Relaxed structures from a DFT study of interstitial H in amorphous In-Zn oxide (In:Zn = 1:3)

They can include metastable forms and reference structures, such as a clean host or a free molecule. Learned potentials proposed many of the starting structures, and made any amorphous part.

A periodic cell (HIn18O81Zn54, charge +1), relaxed in r2SCAN:
154
Lattice="12.3602 0 0 0 12.3602 0 0 0 12.3602" pbc="T T T"
O 11.09 9.921 0.105
O 4.989 6.95 0.389
O 1.092 7.99 0.434
Zn 0.698 9.924 0.457
Zn 3.542 1.544 0.567
O 2.859 4.908 0.761
O 11.473 3.307 0.912
In 1.177 3.621 0.86
O 6.795 4.265 0.902
O 6.369 0.933 0.965
O 1.588 1.487 1.012
Zn 8.773 3.817 1.049
Zn 11.617 7.05 0.969
O 3.83 11.88 0.977
O 11.347 0.011 1.214
Zn 8.215 0.305 1.243
Zn 4.066 8.557 1.337
Zn 2.051 6.547 1.387
O 8.785 8.491 1.449
O 9.57 5.518 1.467
Zn 6.146 2.68 1.835
Zn 5.946 5.861 1.772
H 11.866 11.738 1.755
O 9.025 1.994 1.876
O 0.307 5.623 1.924
Zn 10.339 9.643 1.863
Zn 2.155 12.077 1.935
Zn 10.992 1.772 1.991
O 4.284 2.292 2.102
O 0.973 10.601 2.297
Zn 11.02 4.623 2.376
In 7.117 9.193 2.438
In 5.42 11.973 2.361
Zn 3.589 4.013 2.465
O 5.106 9.765 2.529
O 7.532 11.327 2.496
Zn 8.873 6.786 2.635
O 11.497 8.16 2.578
O 2.856 7.739 2.697
O 6.94 7.093 2.914
Zn 1.069 8.669 2.888
O 1.755 3.658 2.968
O 4.791 5.192 3.327
O 10.171 10.534 3.635
O 11.875 1.668 3.705
Zn 1.462 1.962 3.749
O 2.366 0.272 3.78
O 6.628 2.362 3.798
Zn 1.144 5.322 3.773
In 8.643 2.476 3.948
O 10.062 3.914 3.959
Zn 3.922 6.706 4.215
Zn 11.072 12.261 4.2
Zn 1.486 10.926 4.441
Zn 8.334 11.193 4.405
O 9.423 7.085 4.527
O 5.225 12.09 4.481
Zn 5.663 3.95 4.617
In 10.834 8.694 4.564
O 7.238 9.392 4.567
O 9.329 0.663 4.651
O 0.527 9.07 4.788
In 5.14 9.89 4.904
Zn 3.639 0.908 5.065
Zn 11.685 3.033 5.136
O 12.117 4.928 5.063
O 2.204 6.249 5.11
In 7.21 7.269 5.125
O 7.082 5.134 5.186
Zn 10.245 5.457 5.175
O 3.017 9.867 5.181
O 5.105 7.72 5.424
O 0.107 11.892 5.509
Zn 2.028 8.123 5.585
O 1.655 2.606 5.748
O 4.627 2.575 5.672
In 6.381 1.11 5.759
O 7.571 11.691 6.226
O 7.934 2.459 6.463
O 10.17 9.298 6.488
Zn 9.487 1.169 6.58
Zn 0.631 5.67 6.575
Zn 11.612 10.61 6.719
O 2.9 0.148 6.751
In 0.889 0.997 6.813
O 11.3 2.211 6.906
In 3.147 3.615 6.907
In 7.906 4.76 6.994
O 9.945 5.044 7.087
O 12.014 7.216 7.097
O 5.063 9.975 7.115
O 7.957 7.068 7.198
Zn 10.074 7.377 7.328
In 2.994 10.415 7.267
Zn 8.887 10.557 7.272
O 4.247 5.348 7.413
Zn 4.82 7.961 7.385
O 10.28 11.95 7.427
O 2.721 8.1 7.55
O 0.891 10.276 7.678
O 5.88 0.752 7.894
Zn 6.371 11.188 7.875
O 1.559 4.78 7.981
Zn 0.735 8.332 8.121
Zn 10.641 3.576 8.178
Zn 3.979 0.599 8.363
Zn 2.839 6.292 8.399
Zn 7.256 2.153 8.482
O 3.368 2.458 8.681
O 7.015 4.19 8.731
O 7.753 10.11 8.793
O 0.705 0.78 8.936
Zn 5.477 5.431 8.858
O 9.28 1.95 8.964
In 10.907 0.593 9.117
O 5.563 7.423 9.166
O 9.843 7.802 9.238
In 7.678 7.93 9.171
O 3.102 11.309 9.259
In 0.968 11.031 9.645
O 11.26 4.538 9.794
Zn 0.938 4.802 9.849
Zn 1.978 1.964 10.019
O 0.717 8.841 10.008
O 11.173 10.985 9.988
Zn 4.678 2.781 10.111
Zn 10.045 5.968 10.236
O 2.414 6.216 10.334
O 6.647 2.195 10.464
O 5.081 4.592 10.626
In 11.037 8.898 10.581
O 8.116 6.171 10.7
Zn 7.485 10.646 10.74
O 5.7 11.372 10.74
Zn 8.691 1.608 10.868
O 3.708 1.301 11.047
In 7.18 4.315 11.026
O 11.16 1.22 11.131
O 1.059 3.292 11.076
Zn 2.104 7.989 11.1
Zn 5.41 8.132 11.159
O 7.293 8.747 11.202
Zn 11.079 3.238 11.312
In 3.698 11.171 11.309
Zn 5.971 0.711 11.47
O 9.045 3.383 11.525
O 8.566 12.142 11.65
Zn 3.861 5.648 11.652
O 10.6 7.175 11.728
O 3.707 9.068 11.714
O 1.449 11.378 11.676
Zn 10.46 11.659 11.814
Zn 0.395 0.697 12.125
Zn 8.606 7.494 12.135

A periodic cell (HIn18O81Zn54, charge +1), relaxed in HSE06:
154
Lattice="12.3602 0 0 0 12.3602 0 0 0 12.3602" pbc="T T T"
O 11.072 9.925 0.094
O 4.992 6.947 0.387
O 1.085 7.999 0.428
Zn 0.68 9.933 0.454
Zn 3.54 1.53 0.576
O 2.836 4.914 0.753
O 11.486 3.307 0.91
In 1.181 3.613 0.858
O 6.799 4.261 0.897
O 6.354 0.917 0.976
O 1.59 1.489 1.005
Zn 8.771 3.825 1.038
Zn 11.614 7.057 0.971
O 3.828 11.868 0.985
O 11.352 0.007 1.204
Zn 8.2 0.299 1.231
Zn 4.064 8.546 1.336
Zn 2.026 6.548 1.387
O 9.573 5.516 1.485
O 8.762 8.493 1.452
H 11.868 11.738 1.744
Zn 6.15 2.671 1.84
Zn 5.951 5.858 1.778
O 9.026 1.989 1.868
O 0.297 5.634 1.937
Zn 10.323 9.641 1.856
Zn 2.155 12.082 1.946
Zn 10.996 1.768 1.976
O 4.288 2.322 2.083
O 0.965 10.611 2.288
Zn 11.023 4.618 2.376
In 5.424 11.944 2.355
Zn 3.579 4.024 2.452
In 7.115 9.182 2.461
O 5.115 9.753 2.528
O 7.527 11.313 2.491
Zn 8.881 6.795 2.646
O 11.484 8.175 2.577
O 2.843 7.739 2.688
O 6.948 7.09 2.928
Zn 1.062 8.686 2.884
O 1.748 3.661 2.958
O 4.789 5.186 3.33
O 10.166 10.538 3.636
O 11.868 1.672 3.7
O 2.363 0.285 3.785
Zn 1.454 1.974 3.764
O 6.649 2.373 3.808
Zn 1.133 5.311 3.786
In 8.655 2.457 3.924
O 10.046 3.907 3.961
Zn 3.919 6.699 4.215
Zn 11.073 12.266 4.213
Zn 8.331 11.199 4.395
O 9.437 7.095 4.538
Zn 1.489 10.937 4.451
O 5.235 12.085 4.47
Zn 5.674 3.952 4.622
In 10.832 8.71 4.554
O 7.22 9.386 4.575
O 9.334 0.674 4.661
O 0.518 9.075 4.784
In 5.13 9.886 4.902
Zn 3.644 0.896 5.073
Zn 11.649 3.026 5.138
O 12.107 4.912 5.07
O 2.195 6.263 5.103
In 7.207 7.271 5.133
O 7.069 5.153 5.22
Zn 10.237 5.45 5.18
O 3.016 9.871 5.187
O 5.106 7.725 5.421
O 0.113 11.904 5.519
Zn 2.017 8.13 5.586
O 4.639 2.565 5.679
In 6.384 1.116 5.758
O 1.687 2.592 5.763
O 7.581 11.7 6.214
O 7.919 2.451 6.484
O 10.183 9.309 6.475
Zn 9.482 1.171 6.593
Zn 0.625 5.665 6.576
Zn 11.623 10.618 6.726
O 2.895 0.137 6.757
In 0.896 1.003 6.813
O 11.311 2.204 6.911
In 3.161 3.597 6.92
In 7.905 4.767 7.004
O 9.93 5.023 7.083
O 12.017 7.209 7.12
O 5.048 9.983 7.101
O 7.964 7.079 7.201
Zn 10.079 7.41 7.334
In 2.99 10.417 7.268
Zn 8.9 10.564 7.276
O 4.246 5.319 7.428
Zn 4.813 7.976 7.382
O 10.288 11.952 7.439
O 2.721 8.095 7.552
O 0.9 10.273 7.684
Zn 6.379 11.181 7.836
O 5.88 0.739 7.882
O 1.562 4.77 7.977
Zn 0.746 8.332 8.129
Zn 10.629 3.57 8.185
Zn 3.984 0.588 8.36
Zn 2.839 6.275 8.393
Zn 7.255 2.155 8.473
O 3.382 2.447 8.683
O 7.02 4.196 8.731
O 7.746 10.109 8.78
O 0.712 0.772 8.926
Zn 5.488 5.44 8.861
O 9.302 1.938 8.96
In 10.926 0.59 9.115
O 5.576 7.429 9.153
O 9.839 7.823 9.248
In 7.682 7.936 9.166
O 3.103 11.297 9.265
In 0.975 11.03 9.642
O 11.259 4.538 9.801
Zn 0.938 4.796 9.846
Zn 1.992 1.966 10.012
O 0.71 8.848 10.012
O 11.188 10.985 9.984
Zn 4.688 2.79 10.109
Zn 10.047 5.977 10.243
O 2.418 6.219 10.332
O 6.656 2.191 10.458
O 5.096 4.595 10.629
In 11.044 8.903 10.582
O 8.114 6.165 10.696
Zn 7.468 10.65 10.726
O 5.69 11.366 10.781
Zn 8.686 1.61 10.852
In 7.186 4.315 11.023
O 11.173 1.216 11.117
O 3.739 1.308 11.053
O 1.077 3.288 11.076
Zn 2.098 7.988 11.097
Zn 5.414 8.131 11.157
O 7.297 8.746 11.181
Zn 11.076 3.232 11.311
In 3.696 11.158 11.316
Zn 5.944 0.724 11.474
O 9.04 3.384 11.519
O 8.566 12.145 11.643
Zn 3.861 5.636 11.654
O 10.595 7.192 11.728
O 3.708 9.065 11.711
O 1.454 11.377 11.663
Zn 10.458 11.665 11.796
Zn 0.4 0.689 12.126
Zn 8.605 7.508 12.124

A periodic cell (In18O81Zn54), relaxed in r2SCAN:
153
Lattice="12.3602 0 0 0 12.3602 0 0 0 12.3602" pbc="T T T"
O 11.139 9.97 0.085
O 4.978 6.948 0.371
O 1.084 7.989 0.434
Zn 3.565 1.532 0.521
Zn 0.689 9.953 0.515
O 2.843 4.89 0.732
O 11.473 3.264 0.939
In 1.173 3.592 0.888
O 6.814 4.309 0.871
O 6.576 0.856 1.021
O 1.566 1.441 1.021
Zn 8.807 3.972 1.033
Zn 11.558 7.062 1.022
O 3.897 11.908 0.971
Zn 4.055 8.565 1.335
Zn 2.027 6.53 1.353
O 10.329 12.212 1.449
Zn 8.423 0.295 1.515
O 9.699 5.612 1.487
O 8.828 8.611 1.451
Zn 6.307 2.642 1.797
Zn 5.966 5.883 1.753
Zn 10.876 1.664 1.869
Zn 10.368 9.935 1.888
Zn 2.199 12.058 1.925
O 4.406 2.316 1.968
O 8.915 2.253 1.954
O 0.306 5.612 1.956
O 1.145 10.521 2.33
Zn 3.654 3.994 2.391
Zn 11.038 4.562 2.425
In 5.457 11.988 2.386
In 7.137 9.205 2.476
O 5.11 9.751 2.535
Zn 8.963 6.901 2.618
O 11.475 8.264 2.554
O 7.502 11.314 2.642
O 2.868 7.687 2.684
O 7.002 7.088 2.886
Zn 1.076 8.614 2.893
O 1.832 3.635 2.958
O 4.815 5.186 3.3
O 11.855 1.691 3.592
Zn 1.433 1.945 3.726
O 2.386 0.287 3.765
O 6.602 2.342 3.827
Zn 1.19 5.289 3.773
O 10.139 10.518 3.783
In 8.614 2.571 4.021
O 10.074 3.962 4.029
Zn 11.05 12.281 4.071
Zn 3.927 6.686 4.191
Zn 1.486 10.913 4.401
O 9.444 7.083 4.541
Zn 8.342 11.188 4.476
O 5.206 12.083 4.509
O 9.326 0.722 4.632
Zn 5.642 3.938 4.604
In 10.847 8.686 4.57
O 7.226 9.346 4.619
O 0.54 9.025 4.799
In 5.133 9.865 4.895
Zn 3.621 0.913 5.084
Zn 11.659 3.013 5.083
O 12.164 4.905 5.067
O 2.233 6.22 5.123
In 7.215 7.23 5.113
O 7.093 5.094 5.177
Zn 10.311 5.495 5.222
O 3.014 9.854 5.17
O 5.103 7.684 5.415
O 0.091 11.904 5.441
Zn 2.047 8.098 5.584
O 1.674 2.582 5.734
O 4.623 2.576 5.682
In 6.381 1.107 5.754
O 7.587 11.702 6.248
O 7.938 2.458 6.486
O 10.208 9.267 6.524
Zn 9.518 1.165 6.553
Zn 0.667 5.638 6.583
Zn 11.616 10.633 6.669
O 2.88 0.142 6.757
In 0.859 0.987 6.787
O 11.311 2.218 6.863
In 3.149 3.602 6.911
In 7.921 4.748 6.998
O 9.959 5.041 7.112
O 12.033 7.168 7.118
O 5.051 9.951 7.104
O 7.957 7.023 7.194
In 2.986 10.406 7.25
Zn 8.909 10.524 7.261
O 4.242 5.349 7.405
Zn 10.095 7.366 7.353
Zn 4.822 7.932 7.377
O 10.277 11.947 7.424
O 2.721 8.09 7.547
O 0.883 10.28 7.655
Zn 6.36 11.172 7.844
O 5.882 0.743 7.888
O 1.572 4.753 8.008
Zn 0.727 8.337 8.103
Zn 10.649 3.56 8.187
Zn 3.976 0.589 8.36
Zn 2.837 6.288 8.407
Zn 7.26 2.144 8.493
O 3.4 2.458 8.681
O 7.022 4.181 8.739
O 7.721 10.018 8.702
O 0.674 0.785 8.923
Zn 5.446 5.374 8.866
O 9.349 2.008 8.954
In 10.879 0.553 9.149
O 5.548 7.382 9.167
In 7.672 7.863 9.165
O 3.098 11.288 9.239
O 9.846 7.803 9.252
In 0.974 11.021 9.634
O 11.276 4.556 9.804
Zn 0.937 4.825 9.876
Zn 1.956 1.996 9.955
O 0.727 8.839 9.99
O 11.19 10.986 9.98
Zn 4.7 2.657 10.185
Zn 10.052 5.978 10.266
O 2.409 6.228 10.341
O 6.651 2.173 10.484
O 5.057 4.526 10.625
In 11.053 8.921 10.594
Zn 7.507 10.606 10.597
O 8.116 6.18 10.722
O 5.713 11.386 10.666
Zn 8.751 1.674 10.86
O 3.553 1.256 11.009
In 7.17 4.319 11.02
O 1.026 3.277 11.087
Zn 2.105 8.016 11.113
Zn 5.396 8.143 11.149
O 11.202 1.196 11.19
O 7.282 8.748 11.172
Zn 11.119 3.251 11.325
In 3.733 11.228 11.287
O 8.519 12.159 11.32
Zn 6.373 0.551 11.529
O 9.079 3.437 11.516
Zn 3.867 5.633 11.638
O 10.592 7.209 11.736
O 3.715 9.103 11.712
O 1.468 11.378 11.673
Zn 10.389 11.707 11.881
Zn 0.506 0.725 11.999
Zn 8.62 7.585 12.139

A periodic cell (In18O81Zn54), relaxed in HSE06:
153
Lattice="12.3602 0 0 0 12.3602 0 0 0 12.3602" pbc="T T T"
O 11.126 9.984 0.073
O 4.976 6.945 0.367
O 1.08 7.997 0.43
Zn 3.562 1.516 0.526
Zn 0.676 9.961 0.512
O 2.817 4.891 0.721
O 11.483 3.265 0.937
In 1.172 3.581 0.886
O 6.818 4.309 0.863
O 6.57 0.842 1.039
O 1.565 1.44 1.016
Zn 8.803 3.978 1.021
Zn 11.554 7.073 1.024
O 3.899 11.898 0.981
Zn 4.051 8.557 1.332
Zn 2.004 6.529 1.353
O 10.319 12.22 1.441
Zn 8.418 0.296 1.532
O 9.694 5.613 1.497
O 8.805 8.611 1.457
Zn 6.309 2.637 1.799
Zn 5.968 5.881 1.758
Zn 10.87 1.669 1.872
O 4.411 2.35 1.936
Zn 10.352 9.937 1.882
Zn 2.202 12.065 1.936
O 8.912 2.26 1.956
O 0.296 5.626 1.97
O 1.146 10.528 2.324
Zn 3.642 4.005 2.377
Zn 11.036 4.565 2.42
In 5.464 11.957 2.381
In 7.135 9.191 2.499
O 5.12 9.739 2.535
Zn 8.969 6.907 2.63
O 11.46 8.282 2.55
O 7.498 11.294 2.641
O 2.858 7.684 2.675
O 1.822 3.637 2.947
O 7.007 7.083 2.901
Zn 1.069 8.626 2.888
O 4.811 5.179 3.302
O 11.851 1.696 3.595
Zn 1.427 1.955 3.739
O 2.384 0.299 3.769
O 6.62 2.354 3.838
Zn 1.179 5.279 3.784
O 10.137 10.526 3.786
In 8.622 2.563 4.012
O 10.059 3.963 4.028
Zn 11.051 12.288 4.094
Zn 3.922 6.679 4.19
Zn 1.488 10.919 4.401
Zn 8.34 11.19 4.47
O 5.217 12.078 4.497
O 9.331 0.737 4.642
Zn 5.652 3.942 4.612
O 9.458 7.095 4.552
In 10.844 8.702 4.561
O 7.207 9.338 4.627
O 0.529 9.028 4.793
In 5.121 9.858 4.891
Zn 3.626 0.9 5.092
Zn 11.63 3.01 5.086
O 12.156 4.891 5.072
O 2.223 6.234 5.115
In 7.212 7.233 5.123
O 7.082 5.113 5.21
Zn 10.305 5.49 5.226
O 3.013 9.857 5.175
O 5.102 7.687 5.412
O 0.1 11.913 5.451
Zn 2.034 8.105 5.587
In 6.384 1.113 5.75
O 1.704 2.569 5.749
O 4.634 2.566 5.688
O 7.6 11.712 6.237
O 7.925 2.453 6.499
O 10.22 9.277 6.512
Zn 9.514 1.169 6.57
Zn 0.663 5.633 6.582
Zn 11.628 10.639 6.676
O 2.875 0.131 6.763
In 0.865 0.993 6.787
O 11.324 2.214 6.865
In 3.163 3.583 6.924
In 7.922 4.759 7.009
O 9.947 5.026 7.109
O 12.038 7.162 7.138
O 5.035 9.958 7.088
O 7.963 7.031 7.198
In 2.982 10.409 7.249
Zn 8.924 10.53 7.271
O 4.239 5.32 7.418
Zn 10.104 7.399 7.361
Zn 4.814 7.945 7.374
O 10.287 11.949 7.432
O 2.721 8.082 7.549
O 0.894 10.274 7.661
Zn 6.37 11.162 7.798
O 5.882 0.729 7.872
O 1.575 4.741 8.003
Zn 0.739 8.335 8.113
Zn 10.647 3.559 8.189
Zn 3.98 0.577 8.358
Zn 2.837 6.27 8.401
Zn 7.249 2.147 8.48
O 3.416 2.447 8.681
O 7.028 4.184 8.737
O 7.714 10.015 8.687
O 0.681 0.777 8.914
O 9.374 1.991 8.943
Zn 5.455 5.379 8.869
In 10.9 0.545 9.148
O 5.559 7.384 9.154
In 7.676 7.864 9.162
O 3.099 11.273 9.243
O 9.844 7.825 9.262
In 0.981 11.016 9.631
O 11.276 4.558 9.812
Zn 1.971 1.995 9.948
Zn 0.938 4.818 9.873
O 0.72 8.845 9.996
O 11.206 10.984 9.969
Zn 4.709 2.656 10.192
Zn 10.055 5.989 10.272
O 2.413 6.23 10.339
O 6.661 2.169 10.477
O 5.071 4.524 10.628
In 11.06 8.93 10.596
Zn 7.486 10.606 10.577
O 8.115 6.174 10.711
O 5.703 11.382 10.709
Zn 8.753 1.678 10.83
O 3.564 1.254 11.009
In 7.176 4.319 11.016
O 1.035 3.267 11.086
Zn 2.102 8.016 11.111
Zn 5.399 8.142 11.147
O 11.208 1.188 11.182
O 7.285 8.742 11.153
Zn 11.119 3.243 11.323
In 3.731 11.224 11.291
O 8.508 12.162 11.301
Zn 6.392 0.551 11.538
O 9.075 3.436 11.509
Zn 3.866 5.617 11.638
O 10.587 7.229 11.736
O 3.717 9.105 11.71
O 1.471 11.377 11.661
Zn 10.368 11.718 11.875
Zn 0.514 0.72 11.992
Zn 8.62 7.596 12.129

A periodic cell (HIn18O81Zn54, charge +1), relaxed in r2SCAN:
154
Lattice="12.3602 0 0 0 12.3602 0 0 0 12.3602" pbc="T T T"
O 11.105 9.934 0.086
O 4.945 6.929 0.403
Zn 3.608 1.505 0.549
O 1.197 8.084 0.463
Zn 0.663 10.006 0.47
O 2.869 4.872 0.817
O 1.584 1.447 0.936
O 11.449 3.361 0.886
In 1.175 3.586 0.865
O 6.666 4.216 0.881
Zn 11.754 7.176 0.877
O 6.521 0.803 0.998
O 3.854 11.831 0.985
Zn 8.631 3.893 1.088
O 9.364 5.687 1.095
Zn 4.037 8.564 1.306
Zn 8.4 0.24 1.442
Zn 2.096 6.537 1.415
O 10.359 12.297 1.36
O 8.738 8.388 1.471
Zn 10.744 1.797 1.713
Zn 5.867 5.797 1.785
Zn 10.257 9.516 1.769
Zn 6.27 2.553 1.895
O 0.324 5.63 1.854
Zn 2.159 12.13 1.934
O 4.366 2.215 2.086
O 8.85 2.229 2.109
Zn 10.905 4.843 2.072
O 0.83 10.741 2.325
In 5.468 11.88 2.357
Zn 3.575 3.882 2.5
In 7.08 9.048 2.45
O 5.099 9.697 2.541
O 7.526 11.186 2.519
O 11.548 8.15 2.56
Zn 8.848 6.553 2.749
O 2.849 7.766 2.713
Zn 1.087 8.732 2.869
O 1.713 3.563 2.977
O 6.914 6.968 2.969
Zn 11.516 11.714 2.974
O 11.858 1.287 3.287
O 4.719 5.135 3.364
O 9.642 4.688 3.533
O 10.178 10.42 3.569
Zn 1.038 5.217 3.743
O 2.36 0.311 3.772
Zn 1.287 1.93 3.875
O 6.675 2.369 3.898
H 11.199 1.517 4.049
In 8.631 2.99 4.129
Zn 3.873 6.67 4.217
Zn 8.425 10.94 4.29
O 5.243 12.042 4.487
O 9.404 7.185 4.615
In 10.896 8.673 4.583
O 7.199 9.322 4.617
Zn 1.513 11.02 4.585
Zn 5.603 3.921 4.66
O 0.563 9.15 4.75
In 5.142 9.853 4.943
Zn 3.675 0.902 5.011
O 10.273 2.097 5.026
O 12.055 4.838 5.084
O 2.101 6.239 5.053
O 7.123 5.029 5.199
Zn 10.257 5.522 5.202
In 7.188 7.196 5.155
O 3.037 9.866 5.183
O 5.076 7.665 5.439
Zn 2.029 8.129 5.522
O 0.123 12.038 5.498
In 6.416 1.06 5.718
O 4.532 2.576 5.678
O 1.496 2.601 5.803
O 8.06 12.023 5.812
Zn 11.745 3.12 5.856
Zn 9.438 1.088 6.439
O 10.102 9.461 6.422
O 7.855 2.444 6.539
Zn 0.604 5.761 6.526
Zn 11.532 10.798 6.613
O 2.958 0.112 6.714
In 3.077 3.632 6.909
O 11.891 7.305 6.898
In 0.983 0.903 6.952
O 9.959 4.782 7.008
In 7.91 4.707 7.058
O 7.977 6.994 7.21
Zn 9.972 7.62 7.246
O 5.07 9.931 7.174
Zn 8.758 10.702 7.249
In 2.982 10.366 7.274
O 4.191 5.368 7.405
Zn 4.794 7.905 7.395
O 2.647 8.091 7.508
O 10.219 12.024 7.485
O 11.662 2.194 7.571
O 0.84 10.321 7.62
O 5.942 0.591 7.83
O 1.501 4.845 7.954
Zn 0.622 8.379 8.002
Zn 4.021 0.615 8.284
Zn 10.49 3.545 8.403
Zn 2.794 6.321 8.419
Zn 7.252 2.082 8.481
Zn 6.037 11.047 8.47
O 3.407 2.45 8.658
O 7.719 10.036 8.728
O 6.948 4.15 8.755
Zn 5.397 5.364 8.873
O 9.264 2.007 9.025
O 0.859 0.663 9.102
In 10.993 0.697 9.093
O 5.536 7.37 9.169
In 7.665 7.839 9.197
O 9.846 7.836 9.191
O 3.162 11.248 9.223
In 0.991 10.956 9.638
Zn 0.932 4.787 9.85
O 11.269 4.59 9.886
O 0.696 8.794 9.929
Zn 2.043 1.968 10.019
O 11.19 11.047 10.005
Zn 4.713 2.666 10.162
Zn 10.09 6.053 10.194
O 6.617 2.104 10.448
O 2.41 6.219 10.356
In 11.007 8.974 10.535
O 5.753 11.305 10.526
O 5.042 4.521 10.638
O 8.143 6.109 10.621
Zn 7.613 10.501 10.736
Zn 8.711 1.572 10.865
O 3.673 1.208 11.036
In 7.159 4.267 11.004
O 1.126 3.291 11.078
Zn 2.109 8.02 11.071
O 11.193 1.256 11.166
Zn 5.414 8.096 11.174
O 7.31 8.656 11.206
Zn 10.998 3.287 11.334
In 3.737 11.211 11.276
Zn 6.317 0.503 11.492
O 8.478 12.094 11.472
O 8.985 3.317 11.594
Zn 3.838 5.588 11.669
O 10.702 7.234 11.666
O 3.738 9.095 11.682
O 1.483 11.364 11.666
Zn 10.433 11.708 11.834
Zn 0.526 0.756 11.897
Zn 8.683 7.231 12.239

A periodic cell (HIn18O81Zn54, charge +1), relaxed in HSE06:
154
Lattice="12.3602 0 0 0 12.3602 0 0 0 12.3602" pbc="T T T"
O 11.089 9.941 0.073
O 4.937 6.927 0.401
O 1.196 8.088 0.459
Zn 0.648 10.007 0.458
Zn 3.603 1.491 0.554
O 2.845 4.869 0.808
O 1.584 1.446 0.934
O 11.456 3.358 0.891
In 1.173 3.576 0.865
O 6.675 4.222 0.879
Zn 11.758 7.18 0.878
O 6.506 0.79 1.004
O 3.857 11.821 0.985
Zn 8.631 3.904 1.075
O 9.383 5.694 1.115
Zn 4.032 8.56 1.307
O 10.356 12.302 1.343
Zn 8.391 0.228 1.426
Zn 2.078 6.534 1.418
O 8.706 8.392 1.469
Zn 10.74 1.796 1.718
Zn 5.863 5.799 1.792
Zn 10.233 9.505 1.752
Zn 6.272 2.549 1.894
O 0.315 5.637 1.872
Zn 2.161 12.126 1.937
O 4.371 2.238 2.068
O 8.847 2.229 2.095
Zn 10.907 4.836 2.085
O 0.828 10.74 2.311
In 5.472 11.857 2.35
Zn 3.565 3.889 2.489
In 7.073 9.04 2.472
O 5.104 9.692 2.54
O 7.519 11.174 2.511
O 11.535 8.165 2.552
O 2.838 7.765 2.707
Zn 8.839 6.549 2.761
Zn 1.077 8.738 2.869
Zn 11.508 11.704 2.934
O 1.703 3.56 2.97
O 6.913 6.97 2.984
O 11.854 1.274 3.29
O 4.711 5.13 3.366
O 9.626 4.672 3.541
O 10.166 10.426 3.554
O 2.364 0.312 3.772
Zn 1.034 5.206 3.758
Zn 1.288 1.927 3.876
O 6.696 2.382 3.907
H 11.206 1.49 4.051
In 8.653 2.957 4.106
Zn 3.87 6.668 4.221
Zn 8.411 10.944 4.283
O 5.255 12.038 4.477
O 9.416 7.189 4.619
In 10.881 8.692 4.558
O 7.184 9.323 4.623
Zn 1.514 11.028 4.598
Zn 5.613 3.926 4.667
O 0.545 9.152 4.748
In 5.132 9.853 4.949
Zn 3.682 0.886 5.016
O 10.268 2.079 5.026
O 12.05 4.827 5.094
O 2.093 6.255 5.05
O 7.091 5.066 5.239
Zn 10.252 5.514 5.201
In 7.186 7.206 5.17
O 3.034 9.87 5.196
O 5.076 7.677 5.44
Zn 2.009 8.139 5.534
O 0.145 12.049 5.526
In 6.42 1.063 5.716
O 4.538 2.567 5.678
O 1.512 2.596 5.811
O 8.059 12.03 5.807
Zn 11.731 3.11 5.862
Zn 9.429 1.089 6.45
O 10.117 9.468 6.404
O 7.843 2.442 6.541
Zn 0.604 5.755 6.527
Zn 11.547 10.802 6.622
O 2.955 0.106 6.721
In 3.087 3.615 6.917
O 11.905 7.292 6.943
In 0.994 0.913 6.96
O 9.947 4.757 7
In 7.913 4.71 7.056
O 7.992 7.005 7.215
O 5.054 9.943 7.169
Zn 8.775 10.704 7.245
Zn 9.988 7.646 7.254
In 2.978 10.37 7.281
O 4.189 5.338 7.416
Zn 4.787 7.924 7.396
O 2.652 8.086 7.516
O 10.228 12.027 7.489
O 11.673 2.192 7.579
O 0.852 10.315 7.633
O 5.942 0.589 7.818
O 1.506 4.83 7.953
Zn 0.639 8.378 8.025
Zn 4.025 0.611 8.279
Zn 10.495 3.544 8.408
Zn 2.796 6.301 8.415
Zn 7.255 2.089 8.474
Zn 6.04 11.048 8.459
O 3.422 2.446 8.658
O 7.717 10.04 8.715
O 6.966 4.161 8.754
Zn 5.413 5.37 8.87
O 9.277 1.993 9.018
O 0.865 0.662 9.099
In 11.006 0.696 9.087
O 5.552 7.372 9.156
In 7.673 7.842 9.196
O 9.846 7.859 9.202
O 3.157 11.242 9.228
In 0.992 10.963 9.639
Zn 0.931 4.78 9.849
O 11.266 4.591 9.893
O 0.695 8.811 9.946
Zn 2.06 1.97 10.014
O 11.199 11.048 9.997
Zn 4.725 2.672 10.166
Zn 10.095 6.067 10.2
O 6.629 2.107 10.443
O 2.413 6.221 10.355
In 11.015 8.98 10.536
O 5.741 11.312 10.525
O 5.059 4.524 10.638
O 8.145 6.109 10.625
Zn 7.593 10.506 10.719
Zn 8.71 1.58 10.849
O 3.691 1.21 11.036
In 7.166 4.274 10.998
O 1.133 3.282 11.08
Zn 2.113 8.021 11.071
O 11.195 1.251 11.153
Zn 5.419 8.095 11.172
O 7.309 8.658 11.185
Zn 10.997 3.282 11.338
In 3.735 11.207 11.274
Zn 6.311 0.51 11.491
O 8.463 12.1 11.47
O 8.982 3.324 11.585
Zn 3.837 5.576 11.668
O 10.701 7.25 11.666
O 3.745 9.102 11.679
O 1.482 11.365 11.658
Zn 10.417 11.713 11.816
Zn 0.528 0.754 11.894
Zn 8.69 7.231 12.242
